Relaxed crystal structures

Ti5Te8 (R3), relaxed in PBEsol:
{"group": "R3", "cell": {"a": 13.053, "c": 19.235}, "sites": [["Ti", "9b", 0.1533, 0.1505, 0], ["Ti", "9b", 0.1848, 0.186, 0.1659], ["Ti", "9b", 0.3244, -0.0146, 0.1651], ["Ti", "9b", 0.496, 0.3411, 0.1667], ["Ti", "9b", 0.3382, 0.5086, 0.1648], ["Te", "3a", 0, 0, 0.0943], ["Te", "3a", "1/3", "2/3", 0.0735], ["Te", "3a", "2/3", "1/3", 0.0851], ["Te", "9b", 0.498, -0.002, 0.0765], ["Te", "9b", 0.3404, 0.1656, 0.0778], ["Te", "9b", 0.1729, 0.3421, 0.0735], ["Te", "9b", 0.1764, -0.0039, 0.9177], ["Te", "9b", 0.6669, 0.0082, 0.9251], ["Te", "9b", 0.4961, 0.6658, 0.916], ["Te", "9b", 0.6641, 0.4954, 0.9222]]}

Ti2Te3 (Cm), relaxed in PBEsol:
{"group": "Cm", "cell": {"a": 19.786, "b": 11.434, "c": 12.638, "beta": 90.11}, "sites": [["Ti", "2a", 0.01, 0, 0], ["Ti", "4b", 0.1644, 0.1548, 0.0019], ["Ti", "2a", 0.986, 0, 0.2588], ["Ti", "2a", 0.3381, 0, 0.2558], ["Ti", "2a", 0.6724, 0, 0.2562], ["Ti", "4b", 0.003, 0.338, 0.2478], ["Ti", "4b", 0.3306, 0.3434, 0.2466], ["Ti", "4b", 0.1749, 0.1911, 0.2457], ["Ti", "2a", 0.0021, 0, 0.4987], ["Ti", "2a", 0.3335, 0, 0.4898], ["Ti", "2a", 0.6677, 0, 0.5098], ["Ti", "2a", -0.0034, 0, 0.7392], ["Ti", "2a", 0.341, 0, 0.7382], ["Ti", "2a", 0.662, 0, 0.7446], ["Ti", "4b", -0.0048, 0.3483, 0.7492], ["Ti", "4b", 0.3374, 0.32, 0.7529], ["Ti", "4b", 0.1749, 0.1651, 0.7528], ["Te", "2a", 0.1115, 0, 0.1454], ["Te", "2a", 0.4457, 0, 0.1166], ["Te", "2a", 0.7774, 0, 0.1108], ["Te", "4b", 0.1114, 0.3423, 0.1128], ["Te", "4b", 0.4444, 0.3295, 0.1173], ["Te", "4b", 0.7838, 0.3329, 0.1159], ["Te", "2a", 0.2185, 0, 0.3715], ["Te", "2a", 0.5556, 0, 0.3836], ["Te", "2a", 0.8808, 0, 0.393], ["Te", "4b", 0.2278, 0.3319, 0.3909], ["Te", "4b", 0.5592, 0.3295, 0.3764], ["Te", "4b", 0.8924, 0.3238, 0.3786], ["Te", "2a", 0.1165, 0, 0.6206], ["Te", "2a", 0.4505, 0, 0.6025], ["Te", "2a", 0.7824, 0, 0.6296], ["Te", "4b", 0.1091, 0.3232, 0.62], ["Te", "4b", 0.444, 0.3239, 0.6139], ["Te", "4b", 0.7787, 0.3292, 0.6123], ["Te", "2a", 0.2336, 0, 0.8806], ["Te", "2a", 0.5561, 0, 0.8841], ["Te", "2a", 0.8895, 0, 0.8794], ["Te", "4b", 0.2247, 0.3368, 0.8819], ["Te", "4b", 0.5546, 0.3258, 0.8716], ["Te", "4b", 0.8908, 0.3381, 0.8857]]}
